Relaxed structures: amorphous SiO2/HfO2 with an oxide layer of 75% Rb and 25% Ba

Each slab has the added oxide between SiO2 below and HfO2 above. Learned potentials melted, quenched and relaxed it. DFT then relaxed only its middle, for up to 12 steps.

A slab (Ba2Hf24O101Rb6Si24), relaxed in r2SCAN:
157
Lattice="10.5 0 0 0 10.5 0 0 0 30" pbc="T T F"
O 0.8 4.905 5.492
O 2.121 7.28 5.476
O 0.813 2.128 5.838
O 10.127 7.461 5.848
O 3.674 9.359 5.782
O 4.831 1.484 5.886
O 3.021 3.514 5.953
Si 0.868 6.426 6.06
O 6.137 9.443 6.117
Si 1.425 3.586 6.241
O 0.05 10.174 6.251
Si 3.241 7.932 6.448
Si 4.831 10.38 6.36
Si 4.372 2.923 6.642
O 5.405 4.219 6.626
O 4.287 6.705 6.633
Si 9.913 8.779 6.801
O 6.742 6.724 6.869
Si 0.687 0.964 6.988
O 8.355 8.876 7.031
Si 6.857 8.357 7.113
Si 5.452 5.758 7.24
O 2.126 0.716 7.73
O 1.055 6.288 7.679
O 1.073 3.748 7.816
O 2.691 8.242 7.966
O 4.603 10.493 7.953
O 10.264 1.556 8.211
O 4.023 2.496 8.185
O 0.096 8.623 8.263
Si 3.498 0.993 8.583
Si 1.317 7.613 8.569
O 6.269 8.581 8.599
O 5.309 5.519 8.846
Si 0.381 2.865 8.971
O 9.722 3.619 9.783
O 1.572 2.525 9.973
O 3.38 0.636 10.13
O 1.523 7.268 10.1
Si 6.746 8.445 10.143
O 8.323 8.122 10.33
Si 5.41 5.724 10.48
O 6.038 7.154 10.695
Rb 5.734 2.122 10.908
O 9.653 5.977 10.992
O 6.128 9.687 11.04
Si 9.844 4.411 11.221
O 6.431 4.662 11.155
Rb 9.483 0.23 11.361
O 4.09 5.819 11.428
Si 1.963 2.9 11.544
O 1.943 9.418 11.504
Si 2.768 0.294 11.607
Si 1.352 7.903 11.563
O 3.453 3.205 11.824
Si 8.846 7.347 11.78
O 0.733 3.919 11.96
O 8.648 3.775 12.134
O 10.357 8.05 12.083
O 1.669 1.35 12.181
O 4.112 0.188 12.506
O 4.549 8.15 12.535
Si 5.295 9.549 12.485
Si 7.358 4.742 12.552
O 2.165 7.053 12.643
O 7.929 6.256 12.68
Si 3.76 6.757 12.72
O 8.163 8.62 12.693
O 6.243 9.934 13.711
O 6.719 4.188 13.87
Si 7.709 9.177 14.138
O 4.01 6.293 14.238
Rb 9.431 2.422 14.717
Rb 0.723 9.167 14.713
O 8.666 10.344 14.667
Rb 5.392 2.034 15
O 7.454 8.08 15.281
O 3.695 8.806 15.4
Si 3.648 7.187 15.624
Ba 7.05 5.681 16.114
O 2.125 6.863 16.097
Rb 2.025 4.095 16.437
O 2.298 1.174 16.547
O 7.619 2.327 16.745
O 4.728 6.658 16.687
Hf 3.331 10.045 17.002
Ba 7.568 9.774 17.22
O 10.412 2.515 17.324
O 5.159 0.4 17.431
O 1.234 9.382 17.409
Hf 1.491 7.428 18.015
O 10.345 6.296 18.06
Hf 1.134 1.239 18.293
Hf 8.659 2.392 18.299
O 3.435 8.379 18.33
O 6 5.166 18.434
O 2.806 5.803 18.708
O 6.469 7.94 18.73
O 9.65 0.506 18.793
O 3.026 0.389 18.916
Hf 4.711 6.732 18.851
O 8.585 4.198 19.15
O 1.778 2.896 19.22
Hf 5.005 1.316 19.256
O 6.848 2.186 19.527
O 4.429 3.125 19.687
Hf 9.633 5.807 19.837
O 8.993 7.779 19.904
O 1.22 8.216 19.915
Hf 6.376 4.189 20.055
Hf 2.71 4.344 20.139
Hf 9.951 9.533 20.241
Hf 3.008 9.292 20.259
O 4.672 8.017 20.528
Hf 6.922 8.143 20.612
O 7.938 9.956 20.639
O 1.113 0.147 20.684
O 0.936 5.347 20.681
O 4.629 5.398 20.65
O 7.661 5.869 20.743
O 4.612 0.169 20.774
O 2.782 4.148 22.331
O 6.279 4.15 22.333
O 9.78 4.144 22.335
O 2.781 9.396 22.347
O 6.279 9.398 22.347
O 9.78 9.394 22.346
O 2.781 1.422 22.534
O 6.284 1.422 22.537
O 9.781 1.417 22.539
O 2.78 6.674 22.532
O 6.286 6.674 22.537
O 9.783 6.672 22.533
Hf 1.033 0.308 22.83
Hf 4.531 0.309 22.83
Hf 8.03 0.308 22.832
Hf 1.031 5.56 22.817
Hf 4.532 5.562 22.817
Hf 8.034 5.56 22.82
Hf 2.783 2.899 23.916
Hf 6.282 2.898 23.918
Hf 9.782 2.894 23.919
Hf 2.782 8.141 23.926
Hf 6.284 8.143 23.928
Hf 9.783 8.14 23.926
O 1.032 1.75 24.349
O 4.532 1.751 24.347
O 1.034 4.189 24.288
O 4.528 4.19 24.288
O 8.028 4.187 24.29
O 1.031 6.994 24.348
O 4.532 6.995 24.346
O 1.032 9.435 24.302
O 4.53 9.436 24.302
O 8.027 9.434 24.304
O 8.032 1.749 24.352
O 8.037 6.994 24.351

A slab (Ba2Hf24O101Rb6Si24), relaxed in r2SCAN:
157
Lattice="10.5 0 0 0 10.5 0 0 0 29" pbc="T T F"
O 8.537 1.519 5.06
O 7.627 9.33 5.097
O 7.318 6.586 5.162
O 8.149 4.062 5.335
O 9.685 7.836 5.292
O 0.241 3.421 5.403
O 1.026 5.926 5.566
Si 9.214 2.897 5.719
O 5.529 4.662 5.707
Si 8.112 7.9 5.727
Si 7.677 0.293 5.791
Si 7.079 5.138 5.897
O 2.837 4.144 5.954
Si 0.442 7.311 6.145
O 6.146 0.677 6.224
Si 1.261 4.443 6.204
O 1.574 8.473 6.411
Si 4.309 4.074 6.633
O 4.557 2.524 6.945
O 8.451 0.153 7.209
O 9.367 2.627 7.317
O 7.882 7.853 7.348
Si 5.653 1.527 7.544
O 7.405 5.312 7.489
O 10.353 6.924 7.596
O 3.285 7.091 7.709
O 0.984 4.418 7.824
Si 2.449 8.462 7.795
Si 8.473 1.536 8.077
O 7.002 2.208 8.147
O 4.376 4.827 8.067
O 3.362 9.729 8.142
Si 7.291 6.694 8.337
O 5.745 7.101 8.485
Si 4.351 6.326 8.643
O 5.101 0.838 8.85
Si 0.11 7.491 9.107
O 1.49 8.349 9.091
Si 0.401 4.478 9.376
Si 3.897 10.471 9.443
O 9.075 0.868 9.483
O 9.626 3.685 9.763
O 9.679 8.651 9.85
O 0.281 6.123 9.923
O 7.763 6.473 9.872
O 2.713 0.911 10.028
Rb 5.149 3.341 10.25
O 1.787 4.009 10.155
O 3.878 6.257 10.171
Si 9.557 10.176 10.487
O 4.551 9.564 10.594
O 0.511 0.074 11.229
Si 1.998 0.801 11.489
Si 7.413 6.269 11.485
O 8.39 10.082 11.631
Si 1.933 3.889 11.746
Rb 8.138 2.48 11.77
O 5.844 5.779 11.755
Si 4.162 6.023 11.779
O 5.278 1.395 11.882
Si 4.769 10.43 12.003
O 1.852 2.28 12.147
O 3.417 4.535 12.107
O 8.463 5.224 12.112
O 7.611 7.684 12.226
O 3.058 10.434 12.432
O 0.752 4.668 12.511
Ba 0.912 7.71 12.488
O 3.505 7.11 12.699
Si 7.506 9.207 12.737
O 5.898 9.56 12.844
Si 9.715 4.919 13.275
O 9.326 3.587 14.026
O 10.006 6.318 13.96
O 8.184 9.413 14.168
O 0.392 9.277 14.423
Rb 1.023 1.88 15.088
Ba 3.207 9.208 15.055
Si 9.508 9.34 15.249
Rb 6.911 1.62 15.438
Rb 2.09 5.6 15.426
Rb 7.006 6.459 15.416
O 4.265 0.652 15.98
O 4.29 7.308 16.045
O 9.388 0.239 16.09
O 9.171 8.082 16.215
O 3.041 9.258 17.71
O 0.442 2.362 17.831
O 3.143 2.445 17.832
O 8.438 2.399 17.826
O 0.459 5.717 17.826
O 8.449 5.672 17.812
O 5.625 9.28 17.837
Hf 4.293 0.569 17.903
O 5.677 2.355 17.884
O 3.162 5.619 17.885
O 5.691 5.672 17.903
Hf 9.72 7.389 18.041
Hf 4.318 7.492 17.964
O 0.206 9.296 18.023
Hf 9.728 0.69 18.071
Hf 9.578 4.037 18.327
Hf 4.342 4.016 18.384
O 8.087 0.31 19.154
O 8.095 7.742 19.174
Hf 7.003 2.244 19.36
Hf 1.802 2.283 19.413
Hf 1.793 5.781 19.43
Hf 7.02 5.815 19.361
Hf 1.753 9.276 19.364
Hf 6.762 9.282 19.446
O 2.852 0.529 19.491
O 2.858 7.53 19.532
O 8.144 4.036 19.723
O 0.344 0.634 19.847
O 5.629 0.571 19.842
O 2.925 4.019 19.833
O 0.345 7.44 19.84
O 5.633 7.488 19.841
O 0.375 4.034 19.878
O 5.671 4.01 19.904
O 1.533 2.272 21.541
O 6.78 2.277 21.52
O 1.531 5.777 21.544
O 6.778 5.781 21.523
O 1.532 9.279 21.542
O 6.778 9.288 21.519
O 4.251 2.28 21.724
O 9.505 2.274 21.728
O 4.249 5.781 21.72
O 9.506 5.778 21.731
O 4.249 9.28 21.722
O 9.505 9.277 21.726
Hf 0.123 0.526 22.023
Hf 5.368 0.53 22.003
Hf 0.12 4.026 22.026
Hf 5.367 4.031 22.004
Hf 0.121 7.528 22.025
Hf 5.366 7.532 22.002
Hf 2.787 2.277 23.123
Hf 8.028 2.275 23.109
Hf 2.788 5.778 23.123
Hf 8.028 5.779 23.11
Hf 2.787 9.278 23.124
Hf 8.029 9.279 23.108
O 1.492 0.53 23.5
O 3.937 0.527 23.54
O 6.736 0.535 23.48
O 9.178 0.525 23.542
O 1.49 4.028 23.5
O 3.935 4.03 23.538
O 6.735 4.032 23.477
O 9.175 4.025 23.541
O 1.492 7.53 23.5
O 3.936 7.528 23.539
O 6.736 7.537 23.473
O 9.176 7.529 23.543

A slab (Ba2Hf24O101Rb6Si24), relaxed in r2SCAN:
157
Lattice="10.5 0 0 0 10.5 0 0 0 30" pbc="T T F"
O 0.289 7.352 5.5
O 8.168 8.371 5.499
O 5.524 9.154 5.63
O 7.539 0.433 5.659
O 8.546 5.795 5.708
O 2.95 8.216 5.705
O 7.878 3.098 6.034
Si 9.219 7.242 6.033
Si 7.068 9.426 6.101
O 3.415 0.221 6.361
O 9.895 1.526 6.428
O 10.325 4.081 6.405
Si 1.636 7.568 6.427
Si 4.06 9.236 6.36
Si 8.265 1.59 6.536
Si 8.732 4.411 6.527
O 1.94 2.366 6.554
Si 0.412 2.685 6.97
O 2.099 6.208 7.2
Si 2.875 1.327 7.405
O 1.203 8.597 7.617
O 9.375 7.399 7.651
O 7.112 9.356 7.733
O 4.313 8.902 7.911
O 7.849 1.303 8.115
O 4.19 2.051 8.051
O 8.316 4.594 8.071
Si 10.303 8.498 8.414
O 9.588 9.929 8.364
O 1.874 0.763 8.595
O 0.317 2.795 8.599
O 5.764 4.244 8.6
O 3.12 4.274 8.625
Si 2.657 5.803 8.674
Si 8.041 10.284 8.7
Si 4.426 3.384 8.953
Si 7.095 5.086 9.047
O 7.001 6.744 9.024
O 3.954 6.67 9.13
Si 4.16 8.255 9.355
Si 1.069 1.788 9.64
O 1.419 5.882 9.691
O 10.474 7.993 9.956
O 2.961 8.986 10.133
O 7.682 9.484 10.07
Si 6.974 7.952 10.175
O 5.443 8.43 10.295
O 4.479 3.059 10.549
O 0.055 0.936 10.578
O 7.316 4.691 10.605
O 1.937 2.675 10.705
Si 0.388 6.596 10.7
O 9.594 5.699 10.99
O 7.492 7.208 11.507
Si 3.196 3.297 11.55
Si 8.107 5.676 11.672
Si 2.931 9.225 11.741
O 3.079 4.903 11.889
Si 0.08 0.104 11.985
Rb 6.781 1.25 11.951
O 1.426 9.71 12.059
O 1.108 6.652 12.157
O 9.273 9.661 12.246
O 3.935 10.412 12.199
O 3.358 7.764 12.378
Si 2.621 6.306 12.714
O 3.433 2.446 12.896
O 7.987 5.178 13.157
O 10.225 1.034 13.316
Si 3.724 0.917 13.539
Si 9.229 10.178 13.866
Rb 0.106 4.439 14.07
O 5.161 0.988 14.273
O 2.77 6.055 14.263
O 7.776 0.127 14.353
O 2.575 0.363 14.443
Ba 5.887 5.86 14.579
O 10.141 9.268 14.763
O 5.955 8.24 14.94
Ba 2.071 8.563 15.478
Hf 5.937 10.02 15.523
Rb 0.943 1.392 16.206
Rb 8.165 2.43 16.269
Rb 8.668 7.829 16.377
O 6.975 4.825 16.658
O 0.141 4.012 16.795
O 4.32 9.842 16.861
O 7.233 10.208 17.021
O 0.573 9.163 17.396
Rb 3.872 4.598 17.593
Hf 0.09 4.739 18.526
Hf 7.242 5.187 18.527
O 1.724 5.954 18.543
O 5.751 6.557 18.482
O 9.117 6.259 18.555
O 9.208 0.98 18.671
O 5.523 1.131 18.692
O 2.113 0.507 18.815
Hf 4.044 10.119 18.787
Hf 7.31 10.434 18.947
Hf 0.173 9.943 19.034
O 8.744 3.792 19.177
O 8.707 9.017 19.421
O 6.143 3.885 19.509
O 3.465 8.316 19.506
O 0.639 3.145 19.724
O 5.846 9.228 19.657
O 3.563 3.145 19.859
Hf 9.266 2.225 20.245
Hf 2.063 6.982 20.174
Hf 5.362 7.336 20.191
O 0.561 8.403 20.241
Hf 2.135 1.911 20.306
Hf 5.353 2.334 20.284
Hf 9.22 7.278 20.298
O 7.381 1.233 20.653
O 7.321 6.438 20.671
O 3.861 0.726 20.785
O 0.29 0.83 20.807
O 0.248 5.937 20.778
O 3.823 6.109 20.802
O 2.075 2.061 22.414
O 5.572 2.058 22.412
O 9.075 2.056 22.412
O 2.068 7.309 22.408
O 5.575 7.307 22.41
O 9.077 7.306 22.41
O 2.073 4.783 22.603
O 5.575 4.781 22.604
O 9.075 4.778 22.599
O 2.075 10.035 22.605
O 5.574 10.031 22.602
O 9.075 10.031 22.601
Hf 7.325 0.649 22.894
Hf 0.325 0.651 22.895
Hf 3.825 0.652 22.896
Hf 0.323 5.901 22.892
Hf 3.824 5.899 22.891
Hf 7.326 5.898 22.892
Hf 2.074 3.315 23.996
Hf 5.574 3.313 23.995
Hf 9.074 3.314 23.994
Hf 2.073 8.563 23.992
Hf 5.574 8.564 23.992
Hf 9.075 8.563 23.993
O 0.325 2.023 24.367
O 3.825 2.024 24.369
O 7.324 2.022 24.364
O 0.322 4.465 24.421
O 3.824 4.465 24.421
O 7.326 4.464 24.422
O 0.324 7.272 24.366
O 3.82 7.274 24.359
O 7.326 7.272 24.362
O 0.323 9.714 24.422
O 3.825 9.714 24.422
O 7.323 9.713 24.421

A slab (Ba2Hf24O101Rb6Si24), relaxed in r2SCAN:
157
Lattice="10.5 0 0 0 10.5 0 0 0 30" pbc="T T F"
O 8.62 4.161 5.467
O 0.747 5.16 5.625
O 5.714 4.137 5.659
O 2.702 7.331 5.752
O 5.277 7.773 5.938
O 3.892 2.138 6.087
Si 7.195 4.681 6.137
O 7.341 6.293 6.076
Si 10.064 4.243 6.286
Si 2.022 5.938 6.341
O 3.81 9.864 6.264
O 3.202 4.806 6.375
Si 4.367 3.67 6.509
Si 3.845 8.242 6.506
O 0.061 2.708 6.635
O 7.486 8.92 6.724
Si 6.628 7.547 6.792
O 9.301 0.423 6.905
Si 3.911 0.792 7.045
O 9.757 8.275 7.638
Si 8.727 9.537 7.556
O 7.202 4.192 7.675
O 9.688 4.899 7.738
O 1.394 6.51 7.724
Si 9.943 1.676 7.76
O 5.21 1.019 8.04
O 2.667 0.768 8.055
O 4.679 3.568 8.099
O 3.847 7.892 8.11
O 6.277 7.185 8.359
Si 0.535 7.675 8.444
Si 8.517 4.153 8.595
O 8.979 2.593 8.711
O 1.433 8.998 8.688
O 0.371 0.977 8.891
Si 5.148 2.332 9.027
O 8.257 10.079 9.006
Si 1.675 0.043 9.092
Si 4.896 7.31 9.217
O 6.584 2.472 9.795
O 4.431 5.889 9.783
O 8.072 4.954 9.891
O 0.177 7.009 9.889
O 4.12 2.187 10.294
O 5.046 8.302 10.515
Si 8.45 9.864 10.583
O 1.94 0.08 10.689
Rb 1.392 2.805 10.797
O 2.163 5.441 10.883
O 10.007 9.851 10.901
O 7.926 8.389 10.988
Si 0.683 6.046 11.085
O 10.203 4.747 11.22
Si 3.754 5.601 11.229
Si 7.101 2.09 11.296
O 7.745 0.61 11.354
Si 8.593 4.724 11.389
O 8.146 3.234 11.844
O 4.434 4.278 11.798
Si 0.714 10.409 11.826
Si 4.35 2.645 11.893
Si 4.853 8.185 12.185
O 5.85 2.128 12.311
O 8.08 5.956 12.276
O 3.968 6.789 12.282
Si 7.844 7.574 12.386
O 0.561 6.695 12.518
O 0.442 1.18 12.693
O 1.047 9.171 12.832
O 3.24 2.257 12.911
O 6.333 7.781 12.888
O 4.236 9.342 13.025
O 9.024 8.15 13.373
Si 0.2 7.94 13.469
Ba 2.658 0.383 14.45
Rb 9.039 1.226 14.849
O 0.613 7.691 14.95
Rb 5.924 7.835 15.826
Rb 5.731 3.341 15.872
Rb 2.013 3.574 16.148
Rb 2.799 7.937 16.299
O 0.761 0.772 16.401
Ba 9.198 7.921 16.497
O 3.85 1.125 16.604
O 7.689 5.802 16.614
O 7.682 10.068 16.624
O 4.162 5.665 16.816
Hf 0.487 0.442 18.246
Hf 4.208 0.45 18.347
O 9.151 1.539 18.343
O 1.29 7.37 18.302
Hf 7.615 0.152 18.447
O 6.05 1.461 18.428
O 5.578 9.394 18.352
O 5.936 4.111 18.463
O 9.519 4.3 18.498
Hf 7.658 5.344 18.46
O 9.541 9.493 18.474
O 2.346 9.932 18.505
O 2.285 4.659 18.701
Hf 4.361 5.497 18.69
O 9.071 6.785 18.997
O 6.192 6.64 19.106
Hf 0.471 5.745 19.151
O 0.882 1.986 19.521
O 3.902 1.933 19.709
O 3.803 7.206 19.661
Hf 5.972 2.804 20.029
Hf 9.322 2.856 19.964
Hf 5.583 8.324 20.025
Hf 2.197 8.428 19.961
Hf 2.385 3.205 20.121
Hf 9.508 8.369 20.146
O 7.554 9.235 20.3
O 7.653 1.706 20.363
O 7.651 4.242 20.44
O 4.178 4.324 20.537
O 0.568 9.675 20.535
O 0.545 4.274 20.617
O 4.027 9.587 20.551
O 0.616 7.059 20.653
O 2.331 3.142 22.18
O 5.83 3.148 22.178
O 9.338 3.142 22.18
O 2.334 8.392 22.188
O 5.833 8.396 22.186
O 9.342 8.391 22.189
O 2.33 0.42 22.383
O 5.832 0.422 22.377
O 9.335 0.418 22.382
O 2.333 5.67 22.381
O 5.834 5.674 22.373
O 9.335 5.671 22.378
Hf 0.584 4.557 22.666
Hf 4.084 4.56 22.662
Hf 7.583 4.561 22.661
Hf 0.584 9.806 22.674
Hf 4.08 9.808 22.67
Hf 7.582 9.809 22.67
Hf 2.331 1.897 23.768
Hf 5.831 1.897 23.762
Hf 9.332 1.895 23.766
Hf 2.334 7.143 23.772
Hf 5.835 7.144 23.768
Hf 9.337 7.142 23.771
O 0.581 3.191 24.142
O 4.081 3.192 24.136
O 7.58 3.191 24.132
O 4.082 8.44 24.144
O 7.585 8.44 24.142
O 0.58 0.749 24.196
O 4.082 0.752 24.192
O 7.58 0.751 24.19
O 0.583 5.996 24.194
O 4.087 5.997 24.189
O 7.584 5.998 24.189
O 0.587 8.438 24.151

A slab (Ba2Hf24O101Rb6Si24), relaxed in r2SCAN:
157
Lattice="10.5 0 0 0 10.5 0 0 0 29" pbc="T T F"
O 6.755 5.609 5.073
O 3.919 6.022 5.064
O 9.316 6.219 5.081
O 10.026 8.776 5.08
O 8.464 3.611 5.248
O 1.366 6.71 5.246
O 8.96 0.891 5.462
Si 8.218 5.173 5.647
Si 10.4 7.28 5.648
Si 5.292 5.45 5.747
O 2.693 2.35 5.76
O 5.055 3.831 5.814
O 0.951 0.298 5.928
Si 9.948 10.167 5.93
Si 2.692 6.386 6.098
Si 8.991 2.382 6.167
Si 4.161 2.634 6.432
O 0.071 2.704 6.439
O 4.995 1.237 6.455
Si 1.38 1.749 6.526
O 3.12 7.67 6.992
O 5.401 6.365 7.114
O 5.299 9.043 7.066
O 2.547 5.173 7.191
O 8.339 5.241 7.266
O 10.437 7.407 7.278
O 9.418 9.768 7.428
O 8.08 2.36 7.521
Si 5.199 0.071 7.581
Si 4.609 7.704 7.649
O 3.86 3.095 7.954
O 1.715 1.569 8.089
O 6.625 0.3 8.289
Si 9.597 8.398 8.278
Si 3.162 4.442 8.519
O 8.208 7.57 8.547
O 3.906 0.121 8.559
Si 8.342 5.941 8.707
Si 7.574 1.546 8.839
O 4.508 7.809 9.236
Si 2.689 0.975 9.257
O 9.811 5.547 9.343
O 4.225 5.293 9.381
O 1.981 4.12 9.573
O 7.214 5.27 9.659
O 10.337 8.476 9.701
O 8.653 0.809 9.835
O 6.889 2.649 9.819
O 3.373 2.093 10.242
O 1.776 0.166 10.339
Si 4.104 6.629 10.321
Si 7.249 4 10.714
O 2.547 6.865 10.755
Si 2.451 3.318 10.922
Si 9.787 5.304 10.943
Rb 5.792 9.319 11.04
O 8.871 3.995 11.22
Si 9.8 8.089 11.194
Si 8.821 0.287 11.364
O 8.631 9.167 11.45
O 1.141 2.522 11.471
O 9.009 6.678 11.452
O 5.091 6.811 11.528
Si 1.319 0.902 11.774
O 0.657 5.355 11.807
O 10.239 0.544 12.04
O 3.259 4.033 12.069
O 6.432 4.054 12.057
Si 1.668 6.681 12.112
O 0.597 7.976 12.159
O 7.597 0.771 12.317
Rb 4.862 1.809 12.471
O 2.262 0.651 13.001
Ba 4.85 5.495 13.494
O 2.45 6.575 13.469
Si 7.236 0.116 13.827
O 5.768 10.069 13.883
Rb 8.513 3.751 14.023
Rb 1.553 3.686 14.252
O 8.428 9.58 14.337
Rb 2.952 9.148 14.628
O 7.631 1.374 14.822
Ba 9.058 7.18 15.321
O 6.718 5.589 15.703
Hf 9.119 0.311 15.829
O 0.388 5.55 15.978
O 10.314 1.865 16.103
O 0.032 9.492 16.301
Rb 5.821 2.193 16.622
O 7.943 0.09 17.424
Hf 5.986 5.93 17.43
O 4.669 4.421 17.524
O 4.599 0.061 17.619
O 1.926 7.443 17.642
O 7.284 7.706 17.556
O 4.705 7.548 17.654
Hf 0.661 5.649 17.848
Hf 0.536 2.31 17.862
O 1.957 3.622 17.9
O 9.755 3.956 17.858
O 9.906 7.343 17.865
Hf 0.746 9.005 18.099
Hf 5.92 9.145 18.108
O 1.625 0.6 18.165
O 7.375 5.52 18.885
Hf 3.569 4.116 19.145
Hf 3.386 0.299 19.2
O 7.354 2.262 19.214
Hf 3.3 7.354 19.222
Hf 8.49 7.418 19.236
Hf 8.487 3.934 19.342
Hf 8.309 0.519 19.378
O 2.192 5.646 19.363
O 2.212 9.087 19.549
O 9.935 1.98 19.613
O 4.132 2.173 19.632
O 7.27 9.259 19.625
O 9.831 9.272 19.602
O 4.689 9.146 19.748
O 9.788 5.697 19.785
O 4.701 5.774 19.767
O 3.457 0.428 21.386
O 8.707 0.433 21.384
O 3.461 3.929 21.387
O 8.71 3.934 21.385
O 3.463 7.434 21.389
O 8.714 7.426 21.387
O 0.732 0.428 21.58
O 5.981 0.429 21.583
O 0.736 3.929 21.582
O 5.986 3.93 21.581
O 0.741 7.428 21.58
O 5.988 7.427 21.582
Hf 4.867 2.179 21.87
Hf 10.118 2.179 21.867
Hf 4.871 5.678 21.871
Hf 10.12 5.679 21.871
Hf 4.869 9.177 21.871
Hf 10.12 9.177 21.867
Hf 2.203 0.427 22.969
Hf 7.452 0.429 22.968
Hf 2.203 3.926 22.97
Hf 7.455 3.929 22.97
Hf 2.206 7.427 22.972
Hf 7.457 7.427 22.971
O 3.494 2.178 23.339
O 8.745 2.181 23.336
O 3.498 5.676 23.34
O 8.749 5.678 23.342
O 3.498 9.179 23.344
O 8.747 9.181 23.335
O 1.054 2.176 23.396
O 6.304 2.18 23.397
O 1.057 5.679 23.4
O 6.308 5.678 23.399
O 1.056 9.176 23.396
O 6.307 9.177 23.397

A slab (Ba2Hf24O101Rb6Si24), relaxed in r2SCAN:
157
Lattice="10.5 0 0 0 10.5 0 0 0 30" pbc="T T F"
O 9.346 1.275 5.541
O 10.116 6.56 5.526
O 10.09 9.16 5.457
O 9.196 4.045 5.672
O 2.081 8.043 5.766
Si 0.441 7.893 6.038
O 7.469 5.895 6.207
Si 9.2 10.285 6.232
Si 9.087 5.543 6.317
O 7.614 9.796 6.329
O 4.703 9.292 6.356
O 5.853 1.203 6.523
Si 9.341 2.633 6.461
O 4.55 5.86 6.513
Si 3.198 8.731 6.838
Si 6.062 10.117 6.868
O 5.995 3.833 6.984
Si 6.083 5.442 6.98
O 8.076 2.392 7.441
O 0.166 2.857 7.364
O 2.293 9.936 7.432
Si 6.465 2.39 7.466
O 10.027 10.475 7.638
Si 3.392 6.002 7.714
O 0.282 7.858 7.679
O 1.754 5.787 7.781
O 9.614 5.577 7.894
O 3.493 7.612 7.991
Si 1.002 10.329 8.332
O 6.267 6.156 8.423
Si 0.398 6.431 8.49
O 6.15 9.936 8.484
O 3.85 4.76 8.684
O 1.461 1.271 8.913
Si 0.568 2.601 8.905
O 6.029 2.026 8.983
O 1.477 3.748 9.563
O 0.851 9.478 9.694
O 9.729 2.263 9.792
Si 3.092 3.855 9.816
O 3.709 2.374 9.988
Si 6.058 6.787 9.952
Si 6.588 9.877 9.998
O 0.51 6.557 10.062
O 8.007 0.12 10.255
O 6.667 8.279 10.261
Si 5.191 1.813 10.354
O 4.489 6.811 10.365
O 5.42 0.234 10.767
Rb 9.033 4.689 10.766
Si 9.024 1.237 10.877
O 6.738 5.856 11.079
O 3.234 4.604 11.228
Si 0.913 9.826 11.308
O 10.178 0.423 11.634
O 5.705 2.7 11.583
Si 3.751 6.087 11.632
Si 0.824 6.887 11.714
O 8.247 2.22 11.892
O 2.463 6.985 11.932
O 2.233 10.385 11.904
O 0.322 8.42 11.958
O 0.144 5.765 12.55
Si 6.875 2.678 12.748
Si 6.483 5.795 12.757
O 4.812 5.898 12.842
Rb 1.915 2.435 12.948
O 7.083 4.286 13.067
Rb 3.877 9.073 13.517
O 7.171 6.921 13.59
Rb 8.607 9.455 13.733
O 6.651 1.759 13.987
Rb 9.308 5.476 14.836
O 2.865 3.331 15.289
O 3.02 6.786 15.405
O 2.565 9.667 15.846
Hf 3.732 4.933 15.863
O 8.959 0.391 16.02
O 5.59 4.659 15.973
Rb 6.077 7.465 16.32
O 10.348 8.532 16.402
Ba 7.067 2.432 16.517
Hf 2.146 8.039 16.678
Ba 2.688 1.408 17.039
O 0.623 5.938 16.988
Si 9.691 9.957 17.049
O 3.055 4.988 17.832
O 8.004 6.305 17.759
Si 1.409 4.87 17.926
O 3.753 7.992 17.883
O 0.427 0.078 17.95
O 0.979 3.295 17.972
Hf 9.668 7.265 18.006
O 8.662 9.127 18.146
O 7.848 3.87 18.63
O 7.898 1.072 18.687
O 1.011 8.012 18.778
O 4.545 2.884 18.973
O 4.391 10.316 19.11
O 0.971 5.229 19.446
O 5.668 6.393 19.442
Hf 7.62 5.609 19.637
Hf 4.33 8.269 19.693
Hf 4.367 4.79 19.831
O 2.174 1.376 19.934
O 9.371 6.722 19.938
Hf 0.835 10.353 19.915
Hf 0.865 3.061 20.029
Hf 7.819 10.055 19.96
Hf 7.999 2.543 20.056
Hf 4.449 1.357 20.239
O 10.018 1.494 20.18
O 3.139 6.559 20.243
Hf 1.21 6.96 20.448
O 6.25 8.93 20.473
O 6.417 1.286 20.624
O 9.544 3.893 20.645
O 6.277 4.106 20.607
O 2.463 9.021 20.61
O 9.672 9.355 20.62
O 2.721 3.831 20.662
O 0.92 0.074 22.21
O 4.432 0.069 22.215
O 7.932 0.074 22.212
O 0.915 5.322 22.207
O 4.431 5.319 22.209
O 7.92 5.325 22.21
O 0.921 2.799 22.401
O 4.424 2.793 22.399
O 7.921 2.798 22.403
O 0.926 8.049 22.397
O 4.429 8.046 22.402
O 7.927 8.047 22.407
Hf 2.672 3.912 22.688
Hf 6.173 3.916 22.693
Hf 9.67 3.917 22.691
Hf 2.677 9.165 22.694
Hf 6.18 9.165 22.696
Hf 9.677 9.169 22.694
Hf 0.921 1.332 23.792
Hf 4.425 1.331 23.794
Hf 7.924 1.331 23.793
Hf 0.923 6.582 23.787
Hf 4.426 6.579 23.791
Hf 7.926 6.579 23.795
O 2.674 0.04 24.161
O 6.18 0.041 24.165
O 9.677 0.041 24.168
O 2.673 2.481 24.218
O 6.17 2.482 24.222
O 9.672 2.483 24.22
O 2.673 5.289 24.153
O 6.175 5.289 24.166
O 9.671 5.29 24.163
O 2.674 7.729 24.219
O 6.174 7.731 24.224
O 9.68 7.732 24.22
